Relaxed structures from a DFT study of Al(EtCp)Cl adsorbed on Al/Co-terminated CoAl(110)

They can include metastable forms and reference structures, such as a clean host or a free molecule. Learned potentials proposed many of the starting structures, and made any amorphous part.

A slab (Al33C7ClCo32H9), relaxed in rev-vdW-DF2 with the first 32 atoms held:
82
Lattice="9.8332 0 0 -3.2777 9.2708 0 0 0 25" pbc="T T F"
Al 0 0 6
Co 2.458 0 6
Al 4.917 0 6
Co 7.375 0 6
Co -0.819 2.318 6
Al 1.639 2.318 6
Co 4.097 2.318 6
Al 6.555 2.318 6
Al -1.639 4.635 6
Co 0.819 4.635 6
Al 3.278 4.635 6
Co 5.736 4.635 6
Co -2.458 6.953 6
Al 0 6.953 6
Co 2.458 6.953 6
Al 4.917 6.953 6
Co 0.819 1.159 8.007
Al 3.278 1.159 8.007
Co 5.736 1.159 8.007
Al 8.194 1.159 8.007
Al 0 3.477 8.007
Co 2.458 3.477 8.007
Al 4.917 3.477 8.007
Co 7.375 3.477 8.007
Co -0.819 5.794 8.007
Al 1.639 5.794 8.007
Co 4.097 5.794 8.007
Al 6.555 5.794 8.007
Al -1.639 8.112 8.007
Co 0.819 8.112 8.007
Al 3.278 8.112 8.007
Co 5.736 8.112 8.007
Co 2.464 0.002 9.993
Al 4.919 0.002 10.044
Co 7.361 0.003 10.017
Al 1.638 2.314 9.988
Co 4.114 2.309 10.016
Co 9.006 2.328 10.018
Al -1.639 4.634 10.043
Co 0.815 4.641 9.978
Al 3.271 4.643 10.012
Co 5.751 4.625 10.018
Co 7.374 6.946 9.992
Al -0.007 6.958 9.999
Co 2.452 6.957 9.982
Al 4.917 6.953 9.995
Al -3.269 9.262 10.021
Al 6.566 2.312 10.056
Co 0.852 1.189 11.927
Co 2.438 3.472 11.927
Co -0.807 5.84 11.933
Co 4.09 5.807 11.947
Co 0.782 8.088 11.935
Co 5.715 8.066 11.932
Al 4.93 3.471 12.046
Al 8.248 1.112 12.055
Al 3.289 1.179 12.12
Co 5.773 1.161 12.096
Co 7.396 3.448 12.101
Al 0.028 3.513 12.092
Al 1.629 5.799 12.098
Al 6.544 5.779 12.12
Al -1.666 8.13 12.136
Al 3.255 8.074 12.106
Al 3.457 4.441 13.871
C 6.687 1.352 13.966
C 5.296 1.753 14.025
C 7.548 2.586 14.017
C 6.642 3.718 14.018
C 5.223 3.247 14.29
H 7.033 0.439 14.463
H 4.571 1.108 14.53
H 6.967 4.638 14.519
H -0.342 1.794 14.597
H -0.503 3.546 14.758
C 8.788 2.592 14.898
H 4.977 3.424 15.358
Cl 2.632 4.921 15.793
C 8.426 2.429 16.38
H 7.923 1.469 16.569
H 7.757 3.236 16.715
H -0.498 2.462 16.997

A slab (Al33C7ClCo32H9), relaxed in rev-vdW-DF2 with the first 32 atoms held:
82
Lattice="9.8332 0 0 -3.2777 9.2708 0 0 0 25" pbc="T T F"
Al 0 0 6
Co 2.458 0 6
Al 4.917 0 6
Co 7.375 0 6
Co -0.819 2.318 6
Al 1.639 2.318 6
Co 4.097 2.318 6
Al 6.555 2.318 6
Al -1.639 4.635 6
Co 0.819 4.635 6
Al 3.278 4.635 6
Co 5.736 4.635 6
Co -2.458 6.953 6
Al 0 6.953 6
Co 2.458 6.953 6
Al 4.917 6.953 6
Co 0.819 1.159 8.007
Al 3.278 1.159 8.007
Co 5.736 1.159 8.007
Al 8.194 1.159 8.007
Al 0 3.477 8.007
Co 2.458 3.477 8.007
Al 4.917 3.477 8.007
Co 7.375 3.477 8.007
Co -0.819 5.794 8.007
Al 1.639 5.794 8.007
Co 4.097 5.794 8.007
Al 6.555 5.794 8.007
Al -1.639 8.112 8.007
Co 0.819 8.112 8.007
Al 3.278 8.112 8.007
Co 5.736 8.112 8.007
Co 7.367 0.012 10.014
Al 1.631 2.324 10.012
Co 4.11 2.306 10.018
Al 6.555 2.316 10.04
Co 9.009 2.322 9.979
Co 0.812 4.639 9.979
Al 3.279 4.636 9.994
Co 5.735 4.63 9.993
Al 8.187 4.641 10
Al 4.927 6.947 10.021
Co -2.451 6.955 9.993
Al 0.003 6.955 10.045
Co 2.447 6.957 10.018
Co -0.804 9.26 10.018
Al 6.554 9.267 9.989
Al 1.647 9.261 10.057
Co 0.802 1.152 11.932
Co 2.447 3.493 11.943
Co 7.385 3.518 11.933
Co -0.857 5.77 11.937
Co 4.079 5.755 11.932
Co 5.772 8.145 11.928
Al 3.288 1.148 12.047
Co 5.75 1.13 12.084
Al 8.222 1.191 12.1
Al -0.009 3.48 12.091
Al 4.9 3.462 12.118
Al 1.618 5.758 12.089
Al 6.53 5.813 12.136
Al -1.628 8.128 12.121
Co 0.857 8.1 12.116
Al 3.34 8.082 12.057
Al 1.844 2.163 13.869
C 5.883 0.226 13.952
C 5.037 1.403 14.002
C 1.732 8.272 14.046
C 0.364 8.746 14.031
C 3.608 0.972 14.28
H 6.855 0.213 14.457
H 5.404 2.303 14.508
H 3.018 6.57 14.507
H -0.407 8.146 14.524
H 0.534 5.754 14.633
C 2.196 7.15 14.97
H 3.365 1.159 15.347
C 1.104 6.208 15.464
Cl 0.988 2.506 15.808
H 2.656 7.649 15.846
H 1.539 5.383 16.043
H 0.382 6.732 16.108

A slab (Al33C7ClCo32H9), relaxed in rev-vdW-DF2 with the first 32 atoms held:
82
Lattice="9.8332 0 0 -3.2777 9.2708 0 0 0 25" pbc="T T F"
Al 0 0 6
Co 2.458 0 6
Al 4.917 0 6
Co 7.375 0 6
Co -0.819 2.318 6
Al 1.639 2.318 6
Co 4.097 2.318 6
Al 6.555 2.318 6
Al -1.639 4.635 6
Co 0.819 4.635 6
Al 3.278 4.635 6
Co 5.736 4.635 6
Co -2.458 6.953 6
Al 0 6.953 6
Co 2.458 6.953 6
Al 4.917 6.953 6
Co 0.819 1.159 8.007
Al 3.278 1.159 8.007
Co 5.736 1.159 8.007
Al 8.194 1.159 8.007
Al 0 3.477 8.007
Co 2.458 3.477 8.007
Al 4.917 3.477 8.007
Co 7.375 3.477 8.007
Co -0.819 5.794 8.007
Al 1.639 5.794 8.007
Co 4.097 5.794 8.007
Al 6.555 5.794 8.007
Al -1.639 8.112 8.007
Co 0.819 8.112 8.007
Al 3.278 8.112 8.007
Co 5.736 8.112 8.007
Co 2.466 0.003 9.993
Al 4.922 0.011 10.041
Co 7.369 0.006 10
Al 1.637 2.318 10.004
Co 4.096 2.307 10.002
Al 6.543 2.326 10.018
Co 8.999 2.324 9.998
Co 0.803 4.634 10.007
Al 3.263 4.646 10.012
Co 5.744 4.638 10.001
Co -2.447 6.941 10.002
Al 0.006 6.95 10.023
Co 2.458 6.966 9.986
Al 4.917 6.956 10
Al -3.266 9.263 10.013
Al 8.188 4.626 10.065
Co 2.415 3.463 11.936
Co 4.109 5.84 11.929
Co 0.835 8.115 11.944
Co 0.822 1.156 11.962
Al 8.203 1.154 12.003
Al 4.815 3.543 12.017
Co -0.802 5.8 12.002
Co 5.742 8.111 11.96
Co 5.746 1.242 12.058
Al -0.015 3.438 12.122
Co 7.313 3.421 12.094
Al 1.675 5.796 12.088
Al 6.546 5.806 12.114
Al -1.624 8.12 12.071
Al 3.292 8.127 12.118
Al 3.261 1.159 12.157
C 6.899 1.978 13.72
H 5.854 1.445 13.776
Al 9.663 0.154 13.914
H -0.843 5.926 13.977
C 6.886 3.389 14.128
H 5.941 3.919 14.314
C 7.956 1.296 14.582
H 0.445 5.148 14.97
C -0.503 5.702 15.029
H 7.562 0.408 15.108
C 7.945 3.584 15.113
C 8.511 2.37 15.404
H -0.328 6.684 15.493
C -1.583 4.9 15.759
H 7.33 5.508 15.815
Cl -2.613 8.719 15.768
H -0.541 2.211 16.151
H -1.247 4.732 16.796
